Relaxed structures: Fm-3m Cu(111) on C2/m BiSe2(100)

10 cells of Cu(111) on 1 of BiSe2(100), with [1-21] along [010]; the film is strained by −3.8% and −4.8% in the plane and +2.6% along its normal. The learned potential PET-MAD placed the film on the substrate, for up to three pairs of terminations. DFT then relaxed up to 6 Å on each side of the interface, with the rest of the substrate held and the rest of the film rigid, and the same atoms of each slab alone.

The interface (Bi16Cu60Se32), relaxed in r2SCAN+rVV10:
108
Lattice="4.1622 0 0 0 12.1382 0 0 0 51.2" pbc="T T F"
Se 0.021 0.497 6.566
Bi 1.554 4.266 7.302
Se 2.446 6.601 7.774
Bi 2.107 12.075 8.355
Se 0.016 9.944 8.525
Se 3.591 4.073 9.175
Se 0.013 1.92 10.165
Se 0.012 8.915 10.675
Bi 2.103 6.903 11.055
Se 2.044 11.706 11.755
Bi 2.081 2.245 12.294
Se 0 5.174 12.445
Se 2.081 8.134 13.527
Bi 0 11.063 13.677
Se 0 1.593 14.248
Bi 0 6.488 14.837
Se 2.081 4.425 15.177
Se 2.081 11.265 15.831
Se 2.081 9.092 16.796
Se 2.081 3.793 17.45
Bi 0 1.731 17.79
Se 0 6.626 18.378
Bi 0 9.294 18.949
Se 2.081 0.084 19.1
Se 0 3.045 20.182
Bi 2.081 5.973 20.333
Se 2.081 8.642 20.904
Bi 2.081 1.398 21.492
Se 0 11.474 21.832
Se 0 6.176 22.486
Se 0 4.003 23.452
Se 0 10.842 24.106
Bi 2.081 8.78 24.445
Se 2.081 1.536 25.034
Bi 2.081 4.205 25.605
Se 0 7.133 25.756
Se 2.081 10.094 26.837
Bi 0 0.884 26.988
Se 4.089 3.568 27.535
Bi 4.125 8.363 28.139
Se 2.103 6.359 28.636
Se 2.063 1.318 29.02
Se 1.268 11.432 30.02
Bi 2.861 5.113 31.002
Bi 3.425 0.363 31.755
Se 1.029 2.967 32.039
Se 0.991 6.837 32.062
Se 3.418 9.699 32.22
Cu 4.1 3.748 34.114
Cu 2.033 2.538 34.199
Cu 2.017 4.963 34.161
Cu 4.097 6.171 34.168
Cu 2.019 7.387 34.233
Cu 4.102 8.604 34.246
Cu 2.003 9.836 34.172
Cu 4.116 11.06 34.18
Cu 2.03 0.13 34.295
Cu 4.122 1.322 34.298
Cu 3.422 4.967 36.219
Cu 3.421 2.556 36.309
Cu 1.334 3.764 36.289
Cu 1.343 6.18 36.319
Cu 3.425 7.394 36.308
Cu 1.343 8.614 36.31
Cu 3.419 9.831 36.32
Cu 1.34 11.031 36.316
Cu 3.436 0.11 36.36
Cu 1.355 1.347 36.37
Cu 0.691 0.122 38.446
Cu 2.773 1.338 38.448
Cu 0.682 2.559 38.438
Cu 2.762 3.774 38.413
Cu 0.676 4.977 38.408
Cu 2.768 6.184 38.419
Cu 0.686 7.402 38.433
Cu 2.767 8.612 38.429
Cu 0.684 9.827 38.438
Cu 2.766 11.042 38.437
Cu 2.092 0.123 40.552
Cu 0.011 1.336 40.552
Cu 2.092 2.55 40.552
Cu 0.011 3.764 40.552
Cu 2.092 4.978 40.552
Cu 0.011 6.192 40.552
Cu 2.092 7.406 40.552
Cu 0.011 8.619 40.552
Cu 2.092 9.833 40.552
Cu 0.011 11.047 40.552
Cu 3.483 0.115 42.638
Cu 1.402 1.329 42.638
Cu 3.483 2.543 42.638
Cu 1.402 3.757 42.638
Cu 3.483 4.971 42.638
Cu 1.402 6.184 42.638
Cu 3.483 7.398 42.638
Cu 1.402 8.612 42.638
Cu 3.483 9.826 42.638
Cu 1.402 11.04 42.638
Cu 0.716 0.115 44.731
Cu 2.797 1.329 44.731
Cu 0.716 2.543 44.731
Cu 2.797 3.757 44.731
Cu 0.716 4.97 44.731
Cu 2.797 6.184 44.731
Cu 0.716 7.398 44.731
Cu 2.797 8.612 44.731
Cu 0.716 9.826 44.731
Cu 2.797 11.039 44.731

The strained slab of Fm-3m Cu(111) alone (Cu60), relaxed in r2SCAN+rVV10:
60
Lattice="4.1622 0 0 0 12.1382 0 0 0 24" pbc="T T F"
Cu 1.986 0.138 6.707
Cu 4.067 1.352 6.707
Cu 1.986 2.566 6.706
Cu 4.067 3.78 6.706
Cu 1.986 4.993 6.706
Cu 4.067 6.207 6.706
Cu 1.986 7.421 6.706
Cu 4.067 8.635 6.706
Cu 1.986 9.849 6.706
Cu 4.067 11.062 6.707
Cu 3.399 0.138 8.813
Cu 1.317 1.351 8.813
Cu 3.398 2.565 8.812
Cu 1.317 3.779 8.812
Cu 3.398 4.993 8.812
Cu 1.317 6.207 8.812
Cu 3.398 7.42 8.813
Cu 1.317 8.634 8.812
Cu 3.398 9.848 8.813
Cu 1.317 11.062 8.813
Cu 0.669 0.137 10.924
Cu 2.75 1.351 10.924
Cu 0.668 2.565 10.924
Cu 2.749 3.778 10.924
Cu 0.668 4.992 10.924
Cu 2.749 6.206 10.924
Cu 0.668 7.42 10.924
Cu 2.749 8.634 10.924
Cu 0.668 9.848 10.924
Cu 2.75 11.061 10.924
Cu 2.067 0.136 13.044
Cu 4.148 1.35 13.044
Cu 2.067 2.564 13.044
Cu 4.148 3.777 13.044
Cu 2.067 4.991 13.044
Cu 4.148 6.205 13.044
Cu 2.067 7.419 13.044
Cu 4.148 8.633 13.044
Cu 2.067 9.847 13.044
Cu 4.148 11.06 13.044
Cu 3.457 0.129 15.13
Cu 1.376 1.343 15.13
Cu 3.457 2.556 15.13
Cu 1.376 3.77 15.13
Cu 3.457 4.984 15.13
Cu 1.376 6.198 15.13
Cu 3.457 7.412 15.13
Cu 1.376 8.625 15.13
Cu 3.457 9.839 15.13
Cu 1.376 11.053 15.13
Cu 0.69 0.128 17.223
Cu 2.771 1.342 17.223
Cu 0.69 2.556 17.223
Cu 2.771 3.77 17.223
Cu 0.69 4.984 17.223
Cu 2.771 6.198 17.223
Cu 0.69 7.411 17.223
Cu 2.771 8.625 17.223
Cu 0.69 9.839 17.223
Cu 2.771 11.053 17.223
